Relaxed point defects in PtSn2HfPb2O12 (P2/c)

Each is one defect in a periodic cell, named by the atoms that it adds and removes. Nearby atoms may have rearranged, and its site needn't be the most stable one. Unless it was free, the lattice is the bulk crystal's, which may come from another functional.

One interstitial Pb atom (Hf8O96Pb17Pt8Sn16, charge +4), loosely relaxed in r2SCAN:
145
Lattice="9.6699 -5.7851 -0.0147 9.6699 5.7851 -0.0147 -0.5813 0 15.9308" pbc="T T T"
O 18.12 -0.593 0.131
O 13.347 -0.449 0.201
O 3.811 -0.741 0.318
O 8.709 -0.733 0.405
O 8.287 2.184 0.43
O 13.203 2.28 0.379
O 8.547 -3.53 0.515
O 3.457 1.932 0.48
Sn 9.535 -5.136 1.315
Pb 10.195 -2.183 1.309
Pb 13.8 -2.123 1.311
Pb 7.051 -1.888 1.3
Sn 4.808 0.683 1.347
Sn 9.642 1.02 1.334
Sn 14.429 1.03 1.296
Pb 12.053 3.862 1.338
Pb 7.356 3.882 1.351
O 6.135 -3.621 2.245
O 15.312 -0.75 2.227
O 5.883 2.232 2.209
O 10.874 -3.884 2.256
O 10.958 2.185 2.261
O 10.448 4.911 2.253
O 10.714 -0.516 2.414
O 5.885 -0.609 2.47
O 8.507 -2.228 2.976
O 18.007 0.475 3.023
O 3.57 0.536 3.078
O 8.443 0.668 3.05
O 13.341 0.657 3.072
O 8.272 3.459 3.202
O 13.169 3.489 3.154
O 13.112 -2.23 3.261
Hf 7.108 -3.922 4.038
Hf 11.946 -3.928 4.048
Pt 4.668 -0.887 4.034
Pt 9.524 -0.77 3.997
Pt 14.362 -0.818 4.029
Hf 7.036 1.869 4.023
Hf 11.962 1.896 4.026
Pt 9.481 4.871 4.006
O 5.971 -2.261 4.767
O 10.742 -2.232 4.755
O 5.873 3.519 4.816
O 10.729 3.506 4.807
O 0.901 0.568 4.874
O 5.719 0.589 4.922
O 10.584 0.636 4.94
O 15.456 0.617 4.896
O 3.533 -0.538 5.626
O 8.374 -0.511 5.608
O 13.256 -0.505 5.633
O 18.07 -0.548 5.619
O 12.934 -3.552 5.729
O 8.174 -3.515 5.671
O 8.066 2.233 5.691
O 12.986 2.275 5.715
Sn 9.43 -4.794 6.618
Pb 7.011 -1.798 6.629
Pb 11.806 -1.794 6.608
Sn 9.391 1.015 6.64
Sn 14.262 1.023 6.648
Pb 6.977 3.972 6.63
Pb 11.815 3.973 6.624
Sn 4.572 0.984 6.657
O 10.639 -3.451 7.479
O 5.84 -3.447 7.487
O 5.784 2.329 7.511
O 10.621 2.339 7.494
O 0.816 -0.494 7.637
O 5.634 -0.517 7.633
O 10.471 -0.489 7.624
O 15.321 -0.49 7.621
O 17.907 0.549 8.237
O 3.393 0.544 8.29
O 8.219 0.544 8.271
O 13.075 0.557 8.265
O 8.132 -2.278 8.4
O 12.941 -2.261 8.384
O 8.102 3.504 8.4
O 12.95 3.502 8.396
Pb 6.935 -3.908 9.29
Pb 11.753 -3.894 9.286
Sn 4.474 -0.939 9.304
Sn 9.322 -0.93 9.293
Sn 14.152 -0.929 9.275
Pb 6.898 1.869 9.297
Pb 11.744 1.873 9.274
Sn 9.313 4.853 9.269
O 10.31 -5.144 10.239
O 5.8 -2.179 10.188
O 10.649 -2.16 10.195
O 15.17 0.631 10.245
O 5.779 3.605 10.204
O 10.62 3.609 10.166
O 5.457 0.63 10.278
O 10.299 0.654 10.251
O 17.843 -0.55 11.002
O 3.323 -0.543 11.047
O 8.154 -0.537 11.013
O 13.002 -0.525 11.005
O 8.018 -3.467 11.111
O 12.844 -3.469 11.121
O 7.985 2.329 11.11
O 12.846 2.328 11.084
Pt 9.24 -4.867 11.896
Hf 6.821 -1.847 11.89
Hf 11.696 -1.833 11.895
Pt 4.39 0.917 11.939
Pt 9.211 0.944 11.894
Pt 14.075 0.949 11.882
Hf 11.656 3.925 11.861
Hf 6.831 3.954 11.884
O 5.588 -3.426 12.735
O 10.404 -3.431 12.703
O 5.549 2.357 12.749
O 10.375 2.376 12.726
O 0.694 -0.506 12.829
O 5.497 -0.535 12.834
O 10.349 -0.489 12.779
O 15.19 -0.487 12.801
O 12.975 0.692 13.54
O 8.179 -5.178 13.565
O 8.101 0.657 13.557
O 12.612 3.62 13.639
O 7.809 -2.168 13.674
O 12.651 -2.159 13.682
O 3.434 0.701 13.697
O 7.731 3.6 13.693
Pb 11.472 -3.983 14.449
Sn 9.16 -0.871 14.411
Sn 13.999 -0.84 14.444
Pb 6.738 -3.956 14.486
Sn 4.332 -1.01 14.5
Pb 6.597 1.841 14.513
Pb 11.486 1.877 14.5
Sn 9.179 4.78 14.465
O 10.405 -2.228 15.328
O 5.512 -2.387 15.431
O 10.282 3.451 15.489
O 14.956 -2.273 15.612
O 0.527 0.468 15.599
O 10.131 0.577 15.555
O 15.07 0.575 15.584
O 5.492 0.365 15.663

One interstitial Pb atom (Hf8O96Pb17Pt8Sn16, charge +2), loosely relaxed in r2SCAN:
145
Lattice="9.6699 -5.7851 -0.0147 9.6699 5.7851 -0.0147 -0.5813 0 15.9308" pbc="T T T"
O 18.235 -0.237 -0.008
O 3.638 -0.728 0.208
O 8.626 -0.628 0.34
O 8.451 -3.431 0.437
O 13.439 -0.736 0.384
O 8.378 2.166 0.389
O 13.127 2.198 0.42
O 3.615 2.159 0.559
Sn 9.648 -4.79 1.277
Pb 14.763 -2.272 1.323
Pb 7.238 -1.892 1.343
Pb 11.715 -1.805 1.272
Sn 4.667 0.554 1.347
Sn 9.578 0.91 1.342
Sn 14.428 1.032 1.343
Pb 11.983 3.839 1.338
Pb 7.916 4.073 1.421
O 6.138 -3.627 2.247
O 10.931 -3.59 2.244
O 10.328 4.977 2.154
O 5.664 -0.881 2.328
O 5.943 1.865 2.315
O 10.854 2.179 2.263
O 15.419 -0.558 2.396
O 10.617 -0.522 2.443
O 13.215 -2.209 2.997
O 18.116 0.567 3.042
O 3.482 0.462 3.079
O 8.357 0.521 3.07
O 13.262 0.661 3.078
O 8.325 -2.309 3.182
O 13.082 3.466 3.162
O 8.428 3.343 3.448
Hf 7.126 -3.898 4.005
Hf 11.939 -3.903 4.019
Pt 4.628 -0.942 4.033
Pt 9.48 -0.876 4.025
Pt 14.314 -0.779 4.014
Hf 11.873 1.878 4.028
Pt 9.535 4.902 4.027
Hf 7.115 1.862 4.052
O 5.873 -2.321 4.821
O 10.791 -2.245 4.763
O 5.865 3.534 4.777
O 10.741 3.513 4.839
O 5.743 0.524 4.91
O 0.92 0.644 4.864
O 10.529 0.596 4.925
O 15.428 0.598 4.935
O 13.195 -0.523 5.648
O 8.129 -3.576 5.723
O 12.992 -3.537 5.676
O 3.547 -0.567 5.66
O 8.407 -0.615 5.674
O 12.934 2.23 5.72
O 8.499 5.174 5.692
O 8.018 2.135 5.823
Sn 9.445 -4.803 6.635
Pb 6.968 -1.849 6.628
Pb 11.828 -1.823 6.635
Sn 4.597 0.967 6.626
Sn 14.239 0.993 6.645
Pb 6.968 3.956 6.608
Sn 9.402 0.951 6.673
Pb 11.832 3.941 6.652
O 5.794 -3.472 7.524
O 10.674 -3.478 7.486
O 5.765 2.329 7.521
O 10.62 2.302 7.52
O 5.658 -0.524 7.644
O 15.318 -0.513 7.626
O 0.85 -0.504 7.657
O 10.484 -0.527 7.665
O 3.418 0.521 8.271
O 8.234 0.516 8.319
O 13.076 0.524 8.284
O 17.923 0.529 8.25
O 8.122 -2.311 8.402
O 12.961 -2.293 8.409
O 8.102 3.502 8.397
O 12.952 3.476 8.423
Pb 6.934 -3.94 9.291
Pb 11.793 -3.936 9.297
Sn 4.495 -0.96 9.3
Sn 9.302 -0.973 9.318
Sn 14.17 -0.958 9.295
Pb 11.739 1.828 9.299
Pb 6.913 1.87 9.296
Sn 9.329 4.825 9.275
O 5.804 -2.206 10.195
O 10.642 -2.211 10.186
O 0.679 0.603 10.235
O 5.812 3.592 10.214
O 10.628 3.572 10.183
O 5.476 0.62 10.255
O 10.313 0.582 10.286
O 15.165 0.618 10.253
O 3.342 -0.572 11.037
O 12.997 -0.557 11.008
O 17.857 -0.565 10.996
O 8.041 -3.486 11.09
O 12.873 -3.485 11.123
O 8.155 -0.589 11.058
O 8.023 2.292 11.118
O 12.857 2.298 11.091
Pt 9.27 -4.871 11.873
Hf 6.824 -1.919 11.917
Hf 11.651 -1.855 11.889
Pt 4.426 0.887 11.928
Pt 9.229 0.886 11.931
Pt 14.075 0.912 11.894
Hf 6.876 3.911 11.919
Hf 11.683 3.904 11.876
O 10.449 -3.46 12.701
O 5.614 2.304 12.732
O 10.412 2.318 12.719
O 5.602 -3.486 12.766
O 5.524 -0.567 12.83
O 10.325 -0.559 12.84
O 0.726 -0.513 12.806
O 15.192 -0.526 12.786
O 8.222 -5.109 13.528
O 12.938 0.638 13.54
O 3.421 0.624 13.637
O 12.633 3.563 13.639
O 7.8 -2.191 13.677
O 12.634 -2.185 13.662
O 8.243 0.688 13.666
O 7.818 3.626 13.683
Sn 13.978 -0.883 14.412
Pb 11.58 -3.974 14.464
Sn 4.353 -1.05 14.512
Sn 9.133 -0.967 14.526
Pb 6.652 1.807 14.533
Pb 11.447 1.84 14.519
Sn 9.222 4.879 14.458
Pb 6.736 -3.991 14.576
O 5.438 3.495 15.348
O 10.319 -2.387 15.377
O 5.498 -2.381 15.491
O 10.249 3.456 15.464
O 0.673 0.534 15.611
O 14.949 0.539 15.585
O 5.371 0.413 15.65
O 10.301 0.387 15.682

One interstitial Pb atom (Hf8O96Pb17Pt8Sn16, charge +3, atomic moments summing to 0.9 μB), loosely relaxed in r2SCAN:
145
Lattice="9.6699 -5.7851 -0.0147 9.6699 5.7851 -0.0147 -0.5813 0 15.9308" pbc="T T T"
O 18.209 -0.273 0.018
O 3.641 -0.734 0.208
O 8.624 -0.624 0.35
O 8.447 -3.449 0.42
O 13.431 -0.736 0.385
O 8.362 2.177 0.423
O 13.126 2.187 0.418
O 3.585 2.13 0.555
Sn 9.651 -4.785 1.28
Pb 14.688 -2.287 1.322
Pb 7.243 -1.905 1.343
Pb 11.683 -1.799 1.264
Sn 4.677 0.542 1.344
Sn 14.442 1.028 1.334
Pb 11.99 3.827 1.334
Sn 9.582 0.909 1.351
Pb 7.969 4.067 1.428
O 10.33 4.976 2.149
O 6.149 -3.643 2.249
O 10.928 -3.586 2.248
O 5.687 -0.868 2.339
O 5.967 1.898 2.277
O 10.853 2.181 2.27
O 15.474 -0.615 2.353
O 10.629 -0.512 2.458
O 13.204 -2.207 2.998
O 18.112 0.553 3.03
O 3.492 0.465 3.075
O 8.363 0.538 3.079
O 13.298 0.652 3.066
O 8.33 -2.307 3.179
O 13.093 3.458 3.156
O 8.402 3.386 3.409
Hf 7.129 -3.889 4.017
Hf 11.939 -3.907 4.023
Pt 4.626 -0.948 4.032
Pt 9.481 -0.872 4.03
Pt 14.346 -0.797 3.999
Hf 11.892 1.865 4.028
Pt 9.538 4.909 4.024
Hf 7.074 1.824 4.066
O 5.877 -2.323 4.824
O 10.791 -2.245 4.766
O 5.879 3.518 4.775
O 10.75 3.515 4.829
O 5.728 0.523 4.906
O 0.923 0.633 4.866
O 10.538 0.594 4.927
O 15.449 0.584 4.926
O 13.209 -0.519 5.611
O 8.142 -3.568 5.724
O 12.995 -3.533 5.673
O 3.541 -0.564 5.655
O 8.389 -0.594 5.664
O 12.942 2.23 5.715
O 8.497 5.184 5.685
O 8.052 2.162 5.774
Sn 9.446 -4.801 6.646
Pb 6.974 -1.848 6.639
Pb 11.837 -1.817 6.632
Sn 4.585 0.966 6.638
Sn 14.248 0.989 6.637
Pb 6.977 3.958 6.612
Sn 9.405 0.957 6.668
Pb 11.831 3.939 6.652
O 5.802 -3.478 7.52
O 10.68 -3.476 7.486
O 5.787 2.316 7.504
O 10.623 2.303 7.518
O 5.652 -0.525 7.642
O 15.316 -0.521 7.619
O 0.847 -0.506 7.658
O 10.483 -0.529 7.655
O 3.413 0.525 8.28
O 8.235 0.519 8.309
O 13.074 0.519 8.271
O 17.92 0.525 8.253
O 8.126 -2.311 8.408
O 12.968 -2.297 8.4
O 8.106 3.497 8.397
O 12.953 3.476 8.421
Pb 6.933 -3.941 9.295
Pb 11.787 -3.93 9.303
Sn 4.492 -0.958 9.302
Sn 9.308 -0.968 9.316
Sn 14.169 -0.957 9.292
Pb 11.743 1.828 9.297
Pb 6.913 1.867 9.298
Sn 9.33 4.825 9.279
O 5.802 -2.206 10.192
O 10.647 -2.202 10.194
O 0.671 0.607 10.246
O 5.809 3.591 10.214
O 10.629 3.572 10.185
O 5.477 0.62 10.263
O 10.311 0.589 10.29
O 15.162 0.617 10.254
O 3.343 -0.567 11.04
O 12.997 -0.556 11.007
O 17.856 -0.564 11.002
O 8.035 -3.486 11.098
O 12.868 -3.482 11.129
O 8.156 -0.58 11.055
O 8.015 2.293 11.124
O 12.854 2.296 11.093
Pt 9.263 -4.871 11.883
Hf 6.824 -1.904 11.906
Hf 11.655 -1.848 11.898
Pt 4.421 0.892 11.934
Pt 9.226 0.892 11.934
Pt 14.071 0.911 11.895
Hf 6.871 3.914 11.914
Hf 11.683 3.907 11.874
O 10.441 -3.455 12.705
O 10.403 2.326 12.725
O 5.592 -3.476 12.76
O 5.524 -0.559 12.834
O 10.323 -0.552 12.846
O 0.721 -0.513 12.812
O 15.192 -0.525 12.791
O 5.596 2.315 12.753
O 8.207 -5.122 13.542
O 12.935 0.629 13.541
O 3.405 0.615 13.633
O 12.627 3.56 13.642
O 7.792 -2.183 13.675
O 12.646 -2.19 13.679
O 8.237 0.697 13.675
O 7.799 3.62 13.696
Sn 13.99 -0.883 14.419
Pb 11.565 -3.984 14.457
Sn 4.349 -1.05 14.504
Sn 9.126 -0.962 14.525
Pb 6.648 1.814 14.539
Pb 11.447 1.836 14.515
Sn 9.216 4.865 14.453
Pb 6.72 -3.971 14.556
O 10.31 -2.391 15.372
O 5.488 3.541 15.429
O 5.495 -2.373 15.498
O 10.235 3.448 15.474
O 5.368 0.424 15.639
O 0.645 0.523 15.611
O 14.951 0.549 15.577
O 10.292 0.389 15.688

One interstitial Pt atom (Hf8O96Pb16Pt9Sn16, charge +4), loosely relaxed in r2SCAN:
145
Lattice="9.6699 -5.7851 -0.0147 9.6699 5.7851 -0.0147 -0.5813 0 15.9308" pbc="T T T"
O 13.347 -0.348 0.083
O 8.541 5.088 0.239
O 8.613 -0.792 0.439
O 3.839 -0.615 0.39
O 8.304 2.191 0.418
O 13.286 2.313 0.399
O 8.458 -3.633 0.55
O 13.184 -3.548 0.46
Sn 9.587 -5.164 1.338
Pt 9.661 -2.24 1.336
Pb 6.774 -1.791 1.267
Sn 9.63 1.042 1.322
Sn 14.476 0.98 1.282
Pb 7.184 3.863 1.34
Pb 12.092 3.885 1.329
Pb 12.607 -1.718 1.383
Sn 4.771 0.958 1.368
O 10.765 -3.679 2.223
O 10.669 -0.763 2.226
O 15.222 -0.766 2.156
O 11.004 2.134 2.238
O 6.091 -3.589 2.254
O 6.052 2.213 2.276
O 10.639 5.042 2.376
O 5.845 -0.452 2.497
O 8.417 -2.202 2.927
O 13.236 0.515 2.997
O 18.037 0.486 3.037
O 8.528 0.646 3.045
O 3.552 0.585 3.08
O 8.307 3.458 3.141
O 13.193 3.486 3.156
O 13.182 -2.336 3.259
Hf 7.102 -3.955 4.021
Hf 11.873 -3.952 4.022
Pt 14.363 -0.878 3.977
Pt 4.663 -0.85 4.029
Pt 9.573 -0.816 3.972
Hf 7.097 1.853 4.015
Hf 11.98 1.925 4.018
Pt 9.485 4.855 4.01
O 5.987 -2.23 4.737
O 10.739 -2.268 4.767
O 15.422 0.606 4.831
O 5.924 3.515 4.795
O 10.735 3.476 4.808
O 0.887 0.549 4.903
O 5.722 0.605 4.931
O 10.65 0.575 4.905
O 8.402 -0.498 5.539
O 3.541 -0.573 5.646
O 13.314 -0.592 5.644
O 18.029 -0.543 5.597
O 12.908 -3.589 5.691
O 8.164 -3.519 5.651
O 8.129 2.241 5.703
O 13.005 2.231 5.712
Sn 9.412 -4.809 6.624
Pb 7.009 -1.806 6.611
Pb 11.831 -1.826 6.605
Sn 9.432 0.991 6.621
Sn 14.277 0.972 6.64
Pb 6.993 3.939 6.631
Pb 11.826 3.948 6.641
Sn 4.564 0.976 6.651
O 5.854 -3.481 7.47
O 10.64 -3.474 7.48
O 5.79 2.308 7.508
O 10.659 2.302 7.497
O 0.8 -0.527 7.631
O 5.643 -0.527 7.634
O 10.474 -0.529 7.607
O 15.345 -0.514 7.627
O 3.394 0.525 8.291
O 8.241 0.525 8.25
O 13.079 0.519 8.262
O 17.919 0.543 8.257
O 8.134 -2.287 8.382
O 12.95 -2.294 8.394
O 8.115 3.488 8.413
O 12.969 3.48 8.409
Pb 6.942 -3.912 9.302
Pb 11.747 -3.918 9.288
Sn 4.484 -0.951 9.314
Sn 14.169 -0.957 9.276
Sn 9.329 -0.946 9.288
Pb 6.916 1.842 9.29
Pb 11.771 1.849 9.293
Sn 9.322 4.838 9.287
O 5.826 -2.179 10.204
O 10.637 -2.187 10.206
O 15.166 0.622 10.23
O 5.802 3.582 10.195
O 10.635 3.589 10.177
O 10.317 -5.163 10.265
O 5.463 0.618 10.283
O 10.321 0.621 10.263
O 8.165 -0.556 11.014
O 13.022 -0.564 11.024
O 17.854 -0.558 11.021
O 8.03 -3.479 11.136
O 12.838 -3.486 11.131
O 3.327 -0.565 11.056
O 8.015 2.289 11.106
O 12.867 2.301 11.104
Pt 9.254 -4.885 11.934
Hf 11.698 -1.866 11.898
Hf 6.832 -1.847 11.917
Pt 4.393 0.906 11.943
Pt 9.233 0.905 11.913
Pt 14.097 0.914 11.89
Hf 6.856 3.912 11.883
Hf 11.661 3.901 11.884
O 5.61 -3.452 12.719
O 5.561 2.343 12.741
O 10.421 2.319 12.749
O 10.407 -3.447 12.782
O 0.693 -0.546 12.849
O 10.361 -0.528 12.819
O 15.219 -0.52 12.8
O 5.494 -0.542 12.851
O 8.239 -5.17 13.636
O 8.101 0.606 13.564
O 13.049 0.657 13.568
O 7.839 -2.195 13.708
O 12.575 -2.149 13.734
O 3.413 0.726 13.698
O 7.801 3.57 13.656
O 12.622 3.629 13.667
Pb 6.728 -3.986 14.468
Pb 11.483 -3.956 14.546
Sn 4.294 -0.941 14.526
Sn 9.18 -0.897 14.457
Sn 14.049 -0.939 14.459
Pb 6.628 1.846 14.516
Pb 11.555 1.842 14.525
Sn 9.192 4.745 14.506
O 5.474 -2.389 15.358
O 5.418 3.45 15.488
O 10.335 3.42 15.503
O 0.586 0.431 15.643
O 15.135 0.514 15.598
O 10.125 0.562 15.574
O 10.312 -2.201 15.669
O 5.473 0.4 15.704

One interstitial Pt atom (Hf8O96Pb16Pt9Sn16, charge +2), loosely relaxed in r2SCAN:
145
Lattice="9.6699 -5.7851 -0.0147 9.6699 5.7851 -0.0147 -0.5813 0 15.9308" pbc="T T T"
O 13.372 -0.29 0.033
O 8.541 5.081 0.238
O 13.198 -3.58 0.423
O 8.625 -0.782 0.426
O 3.842 -0.627 0.381
O 8.303 2.191 0.427
O 13.293 2.339 0.425
O 8.481 -3.634 0.542
Sn 9.582 -5.165 1.339
Pt 9.667 -2.234 1.336
Pb 6.759 -1.788 1.25
Sn 9.623 1.031 1.331
Sn 14.471 0.972 1.278
Pb 7.179 3.87 1.342
Pb 12.085 3.895 1.327
Pb 12.604 -1.717 1.388
Sn 4.761 0.952 1.365
O 10.746 -3.689 2.236
O 15.207 -0.777 2.161
O 10.99 2.143 2.243
O 6.083 -3.607 2.26
O 10.613 -0.726 2.261
O 6.049 2.214 2.27
O 10.617 5.028 2.373
O 5.814 -0.441 2.505
O 8.439 -2.211 2.948
O 13.254 0.545 3.037
O 18.028 0.484 3.045
O 3.528 0.574 3.088
O 8.499 0.654 3.064
O 8.3 3.461 3.157
O 13.18 3.494 3.169
O 13.225 -2.38 3.346
Hf 7.105 -3.935 4.01
Hf 11.894 -3.906 4.01
Pt 14.37 -0.88 3.994
Pt 4.651 -0.843 4.036
Pt 9.551 -0.804 3.985
Hf 7.083 1.863 4.01
Hf 11.984 1.923 4.008
Pt 9.486 4.86 4.016
O 5.986 -2.221 4.732
O 10.722 -2.258 4.774
O 15.433 0.627 4.836
O 5.923 3.511 4.807
O 10.727 3.476 4.812
O 0.898 0.558 4.902
O 5.713 0.614 4.939
O 10.639 0.589 4.914
O 18.044 -0.551 5.614
O 8.402 -0.508 5.584
O 12.88 -3.61 5.736
O 8.159 -3.52 5.66
O 3.56 -0.595 5.682
O 13.331 -0.603 5.666
O 8.118 2.237 5.711
O 12.993 2.226 5.719
Sn 9.421 -4.805 6.614
Pb 7.001 -1.803 6.614
Pb 11.823 -1.822 6.603
Sn 9.427 0.994 6.624
Sn 14.284 0.977 6.63
Pb 6.995 3.939 6.633
Pb 11.815 3.949 6.636
Sn 4.56 0.975 6.661
O 5.848 -3.473 7.472
O 10.622 -3.46 7.493
O 5.784 2.313 7.514
O 10.646 2.311 7.503
O 0.808 -0.517 7.639
O 10.485 -0.514 7.621
O 15.354 -0.509 7.627
O 5.648 -0.516 7.652
O 17.921 0.539 8.247
O 3.391 0.523 8.304
O 8.245 0.529 8.26
O 13.083 0.521 8.254
O 8.133 -2.284 8.39
O 12.948 -2.292 8.393
O 8.116 3.487 8.417
O 12.965 3.479 8.408
Pb 6.952 -3.914 9.297
Pb 11.745 -3.914 9.288
Sn 4.478 -0.956 9.317
Sn 14.171 -0.958 9.268
Sn 9.331 -0.947 9.292
Pb 6.915 1.837 9.293
Pb 11.772 1.846 9.287
Sn 9.322 4.838 9.286
O 5.824 -2.184 10.191
O 10.64 -2.186 10.204
O 15.17 0.621 10.202
O 5.804 3.581 10.189
O 10.634 3.587 10.173
O 10.308 -5.157 10.251
O 5.461 0.615 10.274
O 10.322 0.624 10.259
O 8.162 -0.556 11.011
O 13.023 -0.57 11.01
O 17.851 -0.565 11.019
O 8.04 -3.478 11.128
O 12.842 -3.487 11.125
O 3.322 -0.577 11.058
O 8.021 2.291 11.104
O 12.873 2.302 11.09
Pt 9.258 -4.889 11.928
Hf 6.828 -1.854 11.91
Hf 11.705 -1.873 11.905
Pt 4.394 0.9 11.936
Pt 9.238 0.906 11.911
Pt 14.106 0.913 11.866
Hf 6.855 3.902 11.886
Hf 11.654 3.881 11.893
O 5.62 -3.457 12.683
O 5.568 2.339 12.724
O 10.431 2.311 12.747
O 10.418 -3.45 12.758
O 0.693 -0.555 12.839
O 5.497 -0.545 12.835
O 10.366 -0.528 12.81
O 15.229 -0.518 12.783
O 13.082 0.682 13.543
O 8.271 -5.156 13.644
O 8.112 0.616 13.564
O 7.835 -2.193 13.681
O 12.597 -2.142 13.716
O 3.423 0.724 13.685
O 7.807 3.57 13.651
O 12.617 3.62 13.663
Pb 6.73 -3.983 14.456
Pb 11.476 -3.962 14.549
Sn 4.291 -0.946 14.517
Sn 9.177 -0.902 14.451
Sn 14.056 -0.92 14.458
Pb 6.622 1.842 14.519
Pb 11.573 1.812 14.547
Sn 9.198 4.74 14.511
O 5.462 -2.403 15.309
O 10.335 3.403 15.494
O 5.428 3.455 15.469
O 10.257 -2.236 15.611
O 15.169 0.514 15.603
O 10.129 0.554 15.577
O 0.593 0.397 15.659
O 5.477 0.393 15.695

One interstitial Pt atom (Hf8O96Pb16Pt9Sn16, charge +3, atomic moments summing to 0.9 μB), loosely relaxed in r2SCAN:
145
Lattice="9.6699 -5.7851 -0.0147 9.6699 5.7851 -0.0147 -0.5813 0 15.9308" pbc="T T T"
O 13.366 -0.315 0.055
O 8.54 5.083 0.24
O 13.193 -3.574 0.432
O 8.618 -0.787 0.433
O 3.84 -0.625 0.385
O 8.305 2.19 0.423
O 13.289 2.326 0.411
O 8.468 -3.631 0.547
Sn 9.584 -5.164 1.339
Pt 9.667 -2.237 1.335
Pb 6.772 -1.794 1.261
Sn 9.627 1.034 1.327
Sn 14.472 0.974 1.281
Pb 7.181 3.864 1.342
Pb 12.088 3.888 1.328
Pb 12.609 -1.721 1.385
Sn 4.767 0.953 1.364
O 10.752 -3.686 2.231
O 15.22 -0.77 2.162
O 10.632 -0.74 2.249
O 10.997 2.138 2.241
O 6.088 -3.596 2.256
O 6.052 2.21 2.273
O 10.629 5.036 2.375
O 5.831 -0.452 2.497
O 8.428 -2.203 2.936
O 13.25 0.534 3.022
O 18.032 0.485 3.041
O 3.542 0.578 3.082
O 8.511 0.651 3.055
O 8.303 3.46 3.149
O 13.186 3.49 3.162
O 13.211 -2.362 3.312
Hf 7.103 -3.946 4.017
Hf 11.884 -3.928 4.015
Pt 14.368 -0.879 3.989
Pt 4.658 -0.847 4.031
Pt 9.557 -0.806 3.981
Hf 7.091 1.857 4.014
Hf 11.983 1.922 4.013
Pt 9.486 4.858 4.014
O 5.987 -2.225 4.735
O 10.729 -2.261 4.77
O 15.429 0.618 4.836
O 5.925 3.513 4.804
O 10.732 3.477 4.811
O 0.892 0.556 4.902
O 5.717 0.609 4.934
O 10.643 0.583 4.911
O 8.397 -0.5 5.565
O 18.035 -0.545 5.605
O 12.893 -3.598 5.714
O 8.163 -3.518 5.656
O 3.548 -0.58 5.659
O 13.322 -0.597 5.656
O 8.125 2.24 5.708
O 13 2.23 5.716
Sn 9.417 -4.807 6.619
Pb 7.006 -1.804 6.613
Pb 11.826 -1.823 6.603
Sn 9.429 0.992 6.623
Sn 14.28 0.975 6.635
Pb 6.995 3.94 6.632
Pb 11.822 3.949 6.637
Sn 4.562 0.976 6.655
O 5.852 -3.477 7.472
O 10.632 -3.468 7.486
O 5.788 2.31 7.511
O 10.654 2.305 7.5
O 0.803 -0.524 7.634
O 5.642 -0.523 7.64
O 10.478 -0.523 7.614
O 15.35 -0.511 7.628
O 3.391 0.524 8.296
O 8.242 0.527 8.257
O 13.081 0.522 8.258
O 17.922 0.542 8.253
O 8.134 -2.285 8.386
O 12.949 -2.292 8.393
O 8.116 3.488 8.415
O 12.967 3.48 8.408
Pb 6.946 -3.913 9.299
Pb 11.747 -3.915 9.288
Sn 4.481 -0.952 9.314
Sn 14.169 -0.957 9.272
Sn 9.329 -0.947 9.291
Pb 6.916 1.841 9.292
Pb 11.771 1.849 9.29
Sn 9.323 4.838 9.287
O 5.825 -2.181 10.197
O 10.638 -2.186 10.205
O 15.169 0.621 10.217
O 5.803 3.582 10.193
O 10.635 3.588 10.176
O 10.316 -5.162 10.259
O 5.461 0.618 10.277
O 10.321 0.623 10.261
O 8.162 -0.556 11.013
O 13.022 -0.565 11.016
O 17.853 -0.563 11.019
O 8.035 -3.479 11.131
O 12.841 -3.486 11.127
O 3.324 -0.571 11.056
O 8.017 2.291 11.106
O 12.87 2.302 11.097
Pt 9.256 -4.888 11.93
Hf 6.829 -1.851 11.913
Hf 11.702 -1.869 11.902
Pt 4.394 0.902 11.939
Pt 9.235 0.906 11.912
Pt 14.101 0.914 11.878
Hf 6.854 3.908 11.885
Hf 11.657 3.893 11.89
O 5.614 -3.455 12.703
O 5.566 2.34 12.734
O 10.427 2.314 12.749
O 10.413 -3.45 12.769
O 0.692 -0.552 12.844
O 5.494 -0.545 12.843
O 10.361 -0.529 12.813
O 15.222 -0.519 12.792
O 8.251 -5.167 13.636
O 8.105 0.609 13.564
O 13.062 0.668 13.552
O 7.835 -2.195 13.693
O 12.587 -2.145 13.723
O 3.415 0.721 13.687
O 7.804 3.569 13.654
O 12.621 3.622 13.665
Pb 6.731 -3.984 14.463
Pb 11.48 -3.959 14.548
Sn 4.292 -0.943 14.522
Sn 9.178 -0.901 14.453
Sn 14.052 -0.928 14.46
Pb 6.627 1.845 14.519
Pb 11.564 1.826 14.537
Sn 9.194 4.742 14.509
O 5.472 -2.392 15.338
O 10.336 3.412 15.498
O 5.425 3.454 15.479
O 10.277 -2.223 15.63
O 0.586 0.415 15.649
O 15.154 0.518 15.599
O 10.126 0.558 15.573
O 5.476 0.396 15.697
